Relaxed structures from a DFT study of Ti on Si's site at the intrinsic stacking fault on (111) in SiC (F-43m)

They can include metastable forms, forms that only their symmetry keeps from distorting, and reference structures, such as a clean host or a free molecule. Many lattices were held, and may come from another functional. Learned potentials proposed many of the starting structures, and made any amorphous part.

A periodic cell with the fault and a point defect at one site (132 C, 131 Si and 1 Ti atoms), relaxed in r2SCAN:
264
Lattice="9.2362 -5.3325 0 0 10.6651 0 0 0 27.6685" pbc="T T T"
C 4.619 -2.667 1.879
C 7.698 -2.667 1.879
C 0 -0.001 1.879
C 3.079 -0.001 1.879
C 6.158 -0.001 1.879
C 1.54 2.666 1.879
C 4.619 2.665 1.879
C 7.697 2.665 1.879
C 0.001 5.332 1.879
C 3.079 5.332 1.879
C 6.158 5.332 1.879
C 1.54 7.998 1.879
Si 6.158 -3.556 2.505
Si 1.54 -0.889 2.505
Si 4.619 -0.889 2.505
Si 7.698 -0.889 2.505
Si 0.001 1.777 2.505
Si 3.079 1.777 2.506
Si 6.158 1.777 2.505
Si 1.54 4.443 2.505
Si 4.619 4.443 2.505
Si 7.697 4.443 2.505
Si 0.001 7.109 2.505
Si 3.079 7.11 2.505
C 6.158 -3.556 4.391
C 1.54 -0.889 4.392
C 4.619 -0.889 4.392
C 7.698 -0.89 4.392
C 0.001 1.777 4.392
C 3.079 1.777 4.392
C 6.158 1.777 4.392
C 1.54 4.443 4.392
C 4.618 4.443 4.392
C 7.697 4.443 4.392
C 0 7.109 4.391
C 3.079 7.11 4.392
Si 7.697 -4.445 5.018
Si 3.079 -1.778 5.019
Si 6.158 -1.778 5.018
Si 1.54 0.888 5.019
Si 4.618 0.888 5.019
Si 7.697 0.888 5.018
Si 0.001 3.554 5.019
Si 3.079 3.554 5.019
Si 6.157 3.554 5.019
Si 1.54 6.221 5.018
Si 4.619 6.22 5.018
Si 0 8.887 5.018
C 7.697 -4.444 6.903
C 3.079 -1.777 6.905
C 6.158 -1.778 6.903
C 1.54 0.888 6.905
C 4.618 0.888 6.905
C 7.697 0.888 6.903
C 0.001 3.554 6.905
C 3.079 3.554 6.905
C 6.157 3.554 6.905
C 1.54 6.22 6.903
C 4.619 6.22 6.903
C 0.001 8.887 6.903
Si 7.697 -2.667 7.53
Si 0 -0.001 7.53
Si 3.079 0 7.533
Si 6.158 -0.001 7.53
Si 1.541 2.665 7.533
Si 4.617 2.665 7.533
Si 7.698 2.666 7.53
Si 0 5.332 7.53
Si 3.079 5.332 7.531
Si 6.158 5.332 7.53
Si 1.54 7.998 7.53
Si 4.618 7.997 7.53
C 7.696 -2.666 9.414
C 0.001 0 9.416
C 3.079 0 9.421
C 6.158 0 9.416
C 9.235 0 9.414
C 1.541 2.665 9.421
C 4.618 2.665 9.421
C 7.699 2.667 9.414
C 3.079 5.332 9.416
C 6.16 5.333 9.414
C 1.54 7.997 9.414
C 4.618 7.996 9.414
Si 6.158 -3.555 10.042
Si 9.234 -3.554 10.04
Si 4.619 -0.893 10.041
Si 7.697 -0.889 10.043
Si 6.161 1.778 10.04
Si 1.537 4.446 10.04
Si 4.621 4.446 10.04
Si 7.698 4.444 10.043
Si 0 7.11 10.042
Si 3.079 7.109 10.043
Si 1.539 9.772 10.041
Si 3.079 1.777 10.054
C 6.158 -3.555 11.926
C 9.229 -3.553 11.922
C 4.62 -0.897 11.923
C 7.697 -0.889 11.929
C 6.165 1.78 11.922
C 1.534 4.448 11.922
C 4.625 4.448 11.922
C 7.698 4.444 11.93
C 0.001 7.11 11.926
C 3.079 7.109 11.93
C 1.539 9.768 11.922
C 3.079 1.777 11.958
Si 3.079 -1.779 12.56
Si 6.16 -1.781 12.563
Si 1.517 0.875 12.553
Si 4.642 0.875 12.553
Si 7.702 0.888 12.563
Si 0 3.555 12.56
Si 3.079 3.581 12.552
Si 6.159 3.555 12.56
Si 9.235 3.551 12.563
Si 1.538 6.225 12.563
Si 4.621 6.225 12.563
Si 7.693 6.221 12.563
C 1.427 0.823 14.414
C 4.732 0.823 14.414
C 3.08 3.685 14.414
C 3.08 -1.777 14.453
C 6.171 -1.793 14.454
C 7.717 0.885 14.454
C 9.225 3.54 14.454
C 0.002 3.554 14.453
C 6.157 3.554 14.453
C 1.533 6.24 14.454
C 4.626 6.24 14.454
C 7.678 6.218 14.454
Ti 3.079 1.777 15.032
Si 6.158 -3.555 15.09
Si 9.211 -3.56 15.086
Si 4.636 -0.909 15.086
Si 7.699 -0.89 15.085
Si 6.184 1.773 15.086
Si 7.696 4.443 15.085
Si 1.531 4.468 15.085
Si 4.628 4.468 15.085
Si 0.001 7.11 15.09
Si 3.079 7.111 15.085
Si 1.524 9.756 15.086
C 6.158 -3.555 16.981
C 9.232 -3.556 16.978
C 4.622 -0.893 16.979
C 7.698 -0.889 16.978
C 3.08 1.777 17.045
C 6.163 1.776 16.978
C 1.538 4.448 16.978
C 4.621 4.448 16.978
C 7.698 4.443 16.978
C 0.001 7.11 16.981
C 3.08 7.11 16.978
C 1.537 9.772 16.979
Si 3.08 -1.779 17.605
Si 6.161 -1.779 17.608
Si 1.532 0.884 17.61
Si 4.627 0.884 17.61
Si 7.7 0.887 17.608
Si 0 3.555 17.605
Si 3.08 3.564 17.61
Si 6.159 3.555 17.604
Si 9.235 3.553 17.608
Si 1.54 6.224 17.608
Si 4.619 6.224 17.608
Si 7.695 6.22 17.608
C 3.08 -1.777 19.491
C 6.16 -1.778 19.493
C 1.534 0.885 19.497
C 4.625 0.885 19.498
C 7.699 0.887 19.493
C 0.002 3.555 19.491
C 3.08 3.562 19.497
C 6.158 3.554 19.49
C 1.541 6.223 19.493
C 4.619 6.222 19.493
C 7.697 6.22 19.493
C -0.001 8.887 19.493
Si 4.619 -2.666 20.12
Si 7.699 -2.667 20.12
Si 3.08 0 20.12
Si 6.161 -0.002 20.124
Si 1.541 2.666 20.12
Si 4.619 2.666 20.12
Si 7.697 2.665 20.12
Si 0.002 5.332 20.12
Si 3.08 5.335 20.124
Si 6.158 5.332 20.12
Si 9.234 5.331 20.124
Si 1.54 8 20.12
C 4.619 -2.666 22.007
C 7.698 -2.667 22.007
C 3.08 0 22.007
C 6.16 -0.001 22.009
C 1.54 2.666 22.007
C 4.619 2.666 22.007
C 7.697 2.666 22.007
C 0.002 5.332 22.007
C 3.08 5.334 22.009
C 6.158 5.332 22.007
C 1.54 7.999 22.007
C -0.001 10.664 22.009
Si 6.158 -3.555 22.633
Si 1.54 -0.889 22.634
Si 4.619 -0.889 22.634
Si 7.699 -0.89 22.635
Si 0.001 1.777 22.634
Si 3.08 1.777 22.633
Si 6.158 1.777 22.634
Si 1.541 4.444 22.634
Si 4.619 4.444 22.634
Si 7.697 4.443 22.635
Si 0.001 7.11 22.633
Si 3.08 7.111 22.635
C 6.158 -3.555 24.52
C 1.54 -0.889 24.52
C 4.619 -0.889 24.521
C 7.698 -0.889 24.521
C 0.001 1.777 24.52
C 3.08 1.777 24.52
C 6.158 1.777 24.521
C 1.54 4.443 24.52
C 4.619 4.443 24.52
C 7.697 4.443 24.521
C 0.001 7.11 24.52
C 3.08 7.11 24.521
Si 7.698 -4.444 25.147
Si 3.08 -1.778 25.148
Si 6.159 -1.778 25.147
Si 1.54 0.888 25.147
Si 4.619 0.888 25.147
Si 7.698 0.888 25.147
Si 0.001 3.555 25.148
Si 3.08 3.555 25.147
Si 6.158 3.555 25.148
Si 1.54 6.221 25.147
Si 4.619 6.221 25.147
Si 0.001 8.887 25.147
C 7.698 -4.444 27.034
C 3.08 -1.778 27.034
C 6.158 -1.778 27.034
C 1.54 0.888 27.034
C 4.619 0.888 27.034
C 7.698 0.888 27.034
C 0.001 3.554 27.034
C 3.08 3.554 27.034
C 6.158 3.554 27.034
C 1.54 6.221 27.034
C 4.619 6.221 27.034
C 0.001 8.887 27.034
Si 4.619 -2.667 27.661
Si 7.698 -2.667 27.661
Si 0.001 -0.001 27.661
Si 3.08 0 27.661
Si 6.158 -0.001 27.661
Si 1.54 2.666 27.661
Si 4.619 2.666 27.661
Si 7.698 2.666 27.661
Si 0.001 5.332 27.661
Si 3.08 5.332 27.66
Si 6.158 5.332 27.661
Si 1.54 7.998 27.661

A periodic cell with the fault and a point defect at one site (132 C, 131 Si and 1 Ti atoms), relaxed in r2SCAN:
264
Lattice="9.2362 -5.3325 0 0 10.6651 0 0 0 27.6685" pbc="T T T"
C 4.618 -2.666 1.876
C 7.697 -2.666 1.877
C 0.001 0 1.876
C 3.079 0 1.876
C 6.158 0 1.876
C 1.54 2.666 1.876
C 4.619 2.667 1.877
C 7.697 2.666 1.876
C 0 5.332 1.876
C 3.079 5.332 1.876
C 6.158 5.333 1.876
C 1.54 7.999 1.877
Si 6.158 -3.555 2.503
Si 1.54 -0.889 2.503
Si 4.618 -0.889 2.502
Si 7.697 -0.889 2.503
Si 0 1.778 2.503
Si 3.079 1.778 2.503
Si 6.158 1.778 2.503
Si 1.54 4.443 2.502
Si 4.619 4.444 2.503
Si 7.698 4.444 2.502
Si 0 7.11 2.503
Si 3.079 7.11 2.503
C 6.158 -3.555 4.389
C 1.54 -0.889 4.389
C 4.618 -0.888 4.387
C 7.697 -0.889 4.389
C 0.001 1.777 4.389
C 3.079 1.777 4.389
C 6.159 1.778 4.389
C 1.54 4.443 4.387
C 4.619 4.444 4.389
C 7.698 4.444 4.387
C 0.001 7.109 4.389
C 3.079 7.109 4.389
Si 7.697 -4.444 5.015
Si 3.079 -1.778 5.015
Si 6.156 -1.777 5.014
Si 1.54 0.889 5.016
Si 4.619 0.889 5.015
Si 7.698 0.889 5.017
Si 0.001 3.555 5.015
Si 3.08 3.555 5.015
Si 6.16 3.556 5.014
Si 1.54 6.219 5.014
Si 4.619 6.221 5.017
Si 0.001 8.887 5.015
C 7.697 -4.443 6.901
C 3.079 -1.778 6.901
C 6.154 -1.776 6.899
C 1.54 0.889 6.902
C 4.619 0.889 6.901
C 7.697 0.889 6.904
C 0 3.555 6.901
C 3.08 3.555 6.9
C 6.162 3.557 6.899
C 1.54 6.217 6.899
C 4.619 6.221 6.904
C 0.001 8.887 6.9
Si 4.617 -2.666 7.53
Si 7.693 -2.664 7.522
Si 0 0 7.527
Si 3.08 -0.001 7.527
Si 6.157 0.001 7.53
Si 1.54 2.667 7.527
Si 4.623 2.669 7.522
Si 7.699 2.667 7.53
Si 0 5.331 7.53
Si 3.079 5.331 7.53
Si 6.159 5.333 7.53
Si 1.54 7.993 7.522
C 4.616 -2.665 9.417
C 7.687 -2.661 9.402
C 0 0 9.414
C 3.08 0 9.414
C 6.156 0.002 9.417
C 1.54 2.666 9.414
C 4.628 2.672 9.402
C 7.7 2.667 9.417
C 0 5.329 9.417
C 3.08 5.33 9.417
C 6.16 5.334 9.417
C 1.54 7.987 9.402
Si 6.155 -3.553 10.043
Si 9.225 -3.548 10.027
Si 4.618 -0.888 10.045
Si 7.694 -0.887 10.043
Si 3.091 1.784 10.027
Si 6.161 1.78 10.043
Si 1.54 4.442 10.045
Si 4.622 4.445 10.043
Si 7.698 4.444 10.045
Si 0.001 7.106 10.043
Si 3.079 7.106 10.043
Si 1.54 9.763 10.027
C 9.144 -3.501 11.894
C 4.618 -0.888 11.933
C 7.687 -0.877 11.931
C 3.173 1.832 11.894
C 6.173 1.781 11.931
C 9.232 1.762 11.931
C 1.54 4.443 11.933
C 7.698 4.444 11.933
C 4.629 4.456 11.931
C 3.084 7.095 11.931
C 6.143 7.114 11.931
C 1.54 9.669 11.894
Si 6.156 -1.776 12.564
Si 9.223 -1.762 12.563
Ti 1.54 0.889 12.57
Si 4.639 0.893 12.563
Si 7.697 0.889 12.564
Si 9.23 3.535 12.563
Si 3.093 3.571 12.563
Si 6.16 3.556 12.564
Si 1.54 6.219 12.564
Si 4.619 6.221 12.564
Si 7.677 6.226 12.563
Si 3.086 8.867 12.563
C 7.694 -4.443 14.458
C 6.158 -1.777 14.457
C 9.234 -1.775 14.458
C 4.622 0.89 14.458
C 7.697 0.889 14.456
C 3.082 3.557 14.457
C 6.158 3.555 14.457
C 1.54 6.221 14.457
C 4.619 6.221 14.456
C 0 8.884 14.458
C 3.08 8.884 14.458
C 1.54 0.888 14.564
Si 6.155 -3.554 15.09
Si 9.224 -3.548 15.105
Si 4.619 -0.889 15.088
Si 7.695 -0.887 15.09
Si 3.092 1.785 15.105
Si 6.161 1.778 15.09
Si 1.54 4.444 15.088
Si 4.621 4.446 15.09
Si 7.697 4.444 15.088
Si 0 7.107 15.09
Si 3.08 7.107 15.09
Si 1.54 9.761 15.105
C 6.156 -3.554 16.981
C 9.228 -3.55 16.994
C 4.618 -0.888 16.981
C 7.696 -0.888 16.981
C 3.088 1.783 16.994
C 6.16 1.778 16.981
C 1.54 4.442 16.981
C 4.621 4.445 16.981
C 7.699 4.444 16.981
C 0.001 7.108 16.981
C 3.08 7.108 16.981
C 1.54 9.766 16.994
Si 6.157 -1.777 17.607
Si 9.235 -1.775 17.612
Si 1.54 0.889 17.604
Si 4.623 0.889 17.612
Si 7.698 0.889 17.608
Si 3.082 3.558 17.612
Si 6.16 3.556 17.607
Si 1.54 6.22 17.607
Si 4.619 6.221 17.608
Si 7.694 6.221 17.612
Si -0.001 8.884 17.612
Si 3.081 8.884 17.612
C 3.081 -1.779 19.496
C 6.158 -1.778 19.492
C 1.54 0.889 19.492
C 4.621 0.888 19.495
C 7.698 0.889 19.493
C 0.001 3.557 19.495
C 3.08 3.557 19.496
C 6.158 3.555 19.493
C 9.235 3.554 19.496
C 1.54 6.221 19.493
C 4.619 6.221 19.493
C 7.696 6.22 19.496
Si 4.62 -2.667 20.122
Si 7.697 -2.666 20.121
Si 0.001 0 20.121
Si 3.079 0 20.12
Si 6.159 -0.001 20.122
Si 1.54 2.666 20.121
Si 4.619 2.666 20.121
Si 7.696 2.666 20.122
Si 0.001 5.333 20.122
Si 3.079 5.334 20.122
Si 6.157 5.332 20.122
Si 1.54 7.999 20.121
C 4.619 -2.667 22.007
C 7.697 -2.666 22.007
C 0 0 22.007
C 3.079 0 22.007
C 6.159 -0.001 22.007
C 1.54 2.666 22.007
C 4.619 2.666 22.007
C 7.697 2.666 22.008
C 0.001 5.333 22.008
C 3.079 5.333 22.008
C 6.157 5.332 22.008
C 1.54 7.999 22.007
Si 6.158 -3.555 22.634
Si 1.54 -0.889 22.633
Si 4.619 -0.889 22.634
Si 7.698 -0.889 22.634
Si 0 1.777 22.633
Si 3.079 1.777 22.633
Si 6.158 1.777 22.634
Si 1.54 4.444 22.634
Si 4.618 4.443 22.634
Si 7.697 4.443 22.634
Si 0 7.11 22.634
Si 3.079 7.11 22.634
C 6.158 -3.555 24.52
C 1.54 -0.889 24.519
C 4.619 -0.889 24.519
C 7.697 -0.889 24.52
C 0 1.777 24.519
C 3.079 1.777 24.519
C 6.158 1.777 24.52
C 1.54 4.444 24.52
C 4.618 4.444 24.52
C 7.697 4.444 24.52
C 0 7.11 24.52
C 3.079 7.11 24.52
Si 7.697 -4.444 25.146
Si 3.079 -1.777 25.146
Si 6.158 -1.777 25.146
Si 1.54 0.889 25.146
Si 4.618 0.889 25.146
Si 7.697 0.889 25.146
Si 0 3.555 25.146
Si 3.079 3.555 25.146
Si 6.158 3.555 25.146
Si 1.54 6.221 25.146
Si 4.619 6.221 25.146
Si 0 8.888 25.146
C 7.697 -4.444 27.033
C 3.079 -1.777 27.033
C 6.158 -1.777 27.033
C 1.54 0.889 27.032
C 4.618 0.889 27.033
C 7.697 0.889 27.032
C 0 3.555 27.032
C 3.079 3.555 27.033
C 6.158 3.555 27.032
C 1.54 6.221 27.032
C 4.618 6.221 27.032
C 0 8.888 27.033
Si 4.618 -2.666 27.659
Si 7.697 -2.666 27.659
Si 0.001 0 27.659
Si 3.079 0 27.659
Si 6.158 0 27.659
Si 1.54 2.666 27.659
Si 4.619 2.666 27.659
Si 7.697 2.666 27.659
Si 0 5.332 27.659
Si 3.079 5.333 27.659
Si 6.158 5.333 27.659
Si 1.54 7.999 27.659

A periodic cell with the fault and a point defect at one site (132 C, 131 Si and 1 Ti atoms), relaxed in r2SCAN:
264
Lattice="9.2362 -5.3325 0 0 10.6651 0 0 0 27.6685" pbc="T T T"
C 4.619 -2.667 1.88
C 7.698 -2.667 1.88
C 0.001 -0.001 1.88
C 3.079 -0.001 1.88
C 6.158 -0.001 1.88
C 1.54 2.666 1.88
C 4.618 2.665 1.88
C 7.697 2.665 1.88
C 0.001 5.332 1.88
C 3.08 5.332 1.88
C 6.158 5.332 1.88
C 1.54 7.998 1.88
Si 6.158 -3.556 2.506
Si 1.54 -0.89 2.507
Si 4.619 -0.889 2.506
Si 7.698 -0.889 2.506
Si 0.001 1.777 2.507
Si 3.079 1.777 2.507
Si 6.158 1.777 2.506
Si 1.54 4.443 2.506
Si 4.619 4.443 2.506
Si 7.698 4.443 2.506
Si 0.001 7.109 2.506
Si 3.08 7.109 2.506
C 6.159 -3.556 4.393
C 1.54 -0.889 4.393
C 4.619 -0.889 4.393
C 7.698 -0.889 4.392
C 0.001 1.777 4.393
C 3.079 1.777 4.393
C 6.158 1.777 4.392
C 1.54 4.443 4.393
C 4.619 4.443 4.392
C 7.698 4.443 4.393
C 0.001 7.109 4.392
C 3.08 7.109 4.392
Si 7.698 -4.445 5.019
Si 3.08 -1.778 5.019
Si 6.159 -1.778 5.019
Si 1.54 0.888 5.02
Si 4.619 0.888 5.019
Si 7.698 0.888 5.019
Si 0.001 3.554 5.019
Si 3.08 3.554 5.019
Si 6.158 3.554 5.019
Si 1.54 6.221 5.019
Si 4.619 6.221 5.019
Si 0.001 8.887 5.019
C 7.698 -4.444 6.905
C 3.08 -1.778 6.905
C 6.159 -1.778 6.905
C 1.54 0.888 6.906
C 4.618 0.888 6.905
C 7.697 0.888 6.904
C 0.001 3.554 6.905
C 3.079 3.554 6.905
C 6.158 3.554 6.905
C 1.54 6.221 6.905
C 4.619 6.221 6.904
C 0.001 8.887 6.905
Si 4.619 -2.667 7.531
Si 7.698 -2.667 7.532
Si 0.001 -0.001 7.532
Si 3.079 -0.001 7.532
Si 6.158 -0.001 7.531
Si 1.54 2.665 7.532
Si 4.618 2.665 7.532
Si 7.698 2.665 7.531
Si 0.001 5.332 7.531
Si 3.08 5.332 7.531
Si 6.158 5.332 7.531
Si 1.54 7.999 7.532
C 4.619 -2.667 9.416
C 7.698 -2.667 9.418
C 0.001 -0.001 9.419
C 3.079 -0.001 9.419
C 6.158 0 9.416
C 1.54 2.665 9.419
C 4.618 2.665 9.418
C 7.698 2.665 9.416
C 0 5.332 9.416
C 3.08 5.332 9.416
C 6.158 5.332 9.416
C 1.54 7.999 9.418
Si 6.158 -3.556 10.042
Si 1.54 -0.889 10.046
Si 4.619 -0.89 10.042
Si 7.697 -0.889 10.042
Si 0.001 1.776 10.046
Si 3.078 1.776 10.046
Si 6.158 1.777 10.042
Si 1.54 4.444 10.042
Si 4.619 4.443 10.042
Si 7.697 4.443 10.042
Si 0 7.109 10.042
Si 3.079 7.109 10.042
C 6.157 -3.555 11.926
C 1.54 -0.889 11.934
C 4.62 -0.89 11.926
C 7.696 -0.889 11.926
C 0.001 1.777 11.934
C 3.079 1.777 11.934
C 6.159 1.778 11.926
C 1.54 4.445 11.926
C 4.619 4.444 11.926
C 7.696 4.442 11.926
C 0 7.108 11.927
C 3.079 7.108 11.927
Si 3.083 -1.781 12.557
Si 6.159 -1.779 12.56
Si 1.54 0.888 12.569
Si 4.622 0.886 12.557
Si 7.697 0.888 12.559
Si 0 3.558 12.557
Si 3.079 3.558 12.557
Si 6.157 3.554 12.56
Si 9.233 3.552 12.557
Si 1.54 6.221 12.56
Si 4.618 6.221 12.559
Si 7.694 6.219 12.557
C 4.626 0.884 14.444
C 7.697 0.888 14.449
C 9.229 3.549 14.444
C 0 3.563 14.444
C 3.08 3.563 14.444
C 4.619 6.221 14.449
C 7.689 6.217 14.444
C 3.086 8.882 14.444
C 6.159 -1.779 14.452
C 1.54 0.888 14.478
C 6.156 3.554 14.452
C 1.54 6.222 14.452
Si 9.214 -3.542 15.071
Si 4.62 -0.89 15.081
Si 7.695 -0.886 15.084
Si 3.102 1.79 15.071
Si 6.162 1.777 15.084
Si 9.234 1.774 15.085
Si 1.54 4.445 15.082
Si 4.62 4.447 15.084
Si 7.696 4.442 15.081
Si 3.081 7.106 15.084
Si 6.154 7.109 15.084
Si 1.54 9.749 15.071
C 9.125 -3.492 16.933
C 3.19 1.841 16.933
C 1.54 9.647 16.933
C 4.618 -0.889 16.973
C 7.685 -0.875 16.976
C 6.176 1.779 16.976
C 9.23 1.76 16.977
C 1.54 4.443 16.974
C 7.697 4.443 16.974
C 4.63 4.458 16.977
C 3.086 7.092 16.977
C 6.139 7.112 16.976
Ti 1.54 0.888 17.548
Si 6.157 -1.778 17.603
Si 9.222 -1.758 17.603
Si 4.643 0.89 17.603
Si 7.697 0.888 17.607
Si 9.226 3.532 17.603
Si 3.093 3.574 17.603
Si 6.159 3.555 17.603
Si 1.54 6.22 17.603
Si 4.619 6.22 17.607
Si 7.673 6.223 17.603
Si 3.09 8.864 17.603
C 6.158 -1.779 19.49
C 9.235 -1.775 19.49
C 4.622 0.887 19.49
C 7.697 0.888 19.493
C 3.08 3.558 19.49
C 6.158 3.554 19.49
C 9.234 3.551 19.49
C 1.539 6.22 19.49
C 4.618 6.22 19.493
C 7.693 6.22 19.49
C 3.081 8.884 19.49
C 1.539 0.888 19.569
Si 4.62 -2.668 20.121
Si 7.697 -2.667 20.118
Si 3.085 -0.004 20.127
Si 6.159 -0.002 20.121
Si 1.539 2.673 20.127
Si 4.618 2.666 20.118
Si 7.695 2.664 20.121
Si 0 5.334 20.121
Si 3.079 5.334 20.121
Si 6.156 5.331 20.121
Si 9.23 5.328 20.127
Si 1.539 7.998 20.118
C 4.62 -2.667 22.008
C 7.698 -2.668 22.006
C 3.086 -0.005 22.015
C 6.159 -0.002 22.008
C 1.54 2.673 22.015
C 4.618 2.665 22.006
C 7.695 2.665 22.008
C 0.001 5.333 22.008
C 3.079 5.333 22.008
C 6.156 5.33 22.008
C 9.229 5.328 22.015
C 1.539 7.999 22.005
Si 1.54 -0.89 22.635
Si 4.622 -0.892 22.639
Si 7.698 -0.89 22.634
Si 0 1.776 22.635
Si 3.079 1.777 22.635
Si 6.157 1.776 22.634
Si 1.54 4.447 22.639
Si 4.617 4.442 22.634
Si 7.693 4.441 22.639
Si 0 7.11 22.634
Si 3.079 7.11 22.634
Si 6.158 7.108 22.634
C 6.158 -3.556 24.521
C 1.54 -0.89 24.522
C 4.621 -0.891 24.525
C 7.698 -0.89 24.521
C 0 1.776 24.522
C 3.079 1.777 24.522
C 6.157 1.776 24.521
C 1.54 4.445 24.525
C 4.618 4.443 24.521
C 7.695 4.441 24.525
C 0 7.11 24.521
C 3.079 7.11 24.521
Si 3.08 -1.778 25.149
Si 6.159 -1.779 25.149
Si 1.54 0.888 25.148
Si 4.619 0.887 25.149
Si 7.697 0.888 25.147
Si 0.001 3.554 25.149
Si 3.079 3.554 25.149
Si 6.156 3.553 25.149
Si 1.54 6.222 25.149
Si 4.618 6.221 25.147
Si 7.697 6.22 25.149
Si 0 8.887 25.149
C 7.697 -4.445 27.035
C 3.079 -1.779 27.035
C 6.159 -1.779 27.036
C 1.54 0.888 27.035
C 4.619 0.888 27.035
C 7.698 0.888 27.034
C 0.001 3.554 27.035
C 3.079 3.554 27.036
C 6.157 3.554 27.036
C 1.54 6.221 27.036
C 4.619 6.22 27.034
C 0.001 8.886 27.035
Si 4.619 -2.667 27.662
Si 7.698 -2.668 27.662
Si 0.001 -0.001 27.662
Si 3.079 -0.001 27.662
Si 6.158 -0.001 27.662
Si 1.54 2.665 27.662
Si 4.618 2.665 27.662
Si 7.697 2.665 27.662
Si 0.001 5.332 27.662
Si 3.079 5.332 27.662
Si 6.158 5.331 27.662
Si 1.54 7.998 27.662
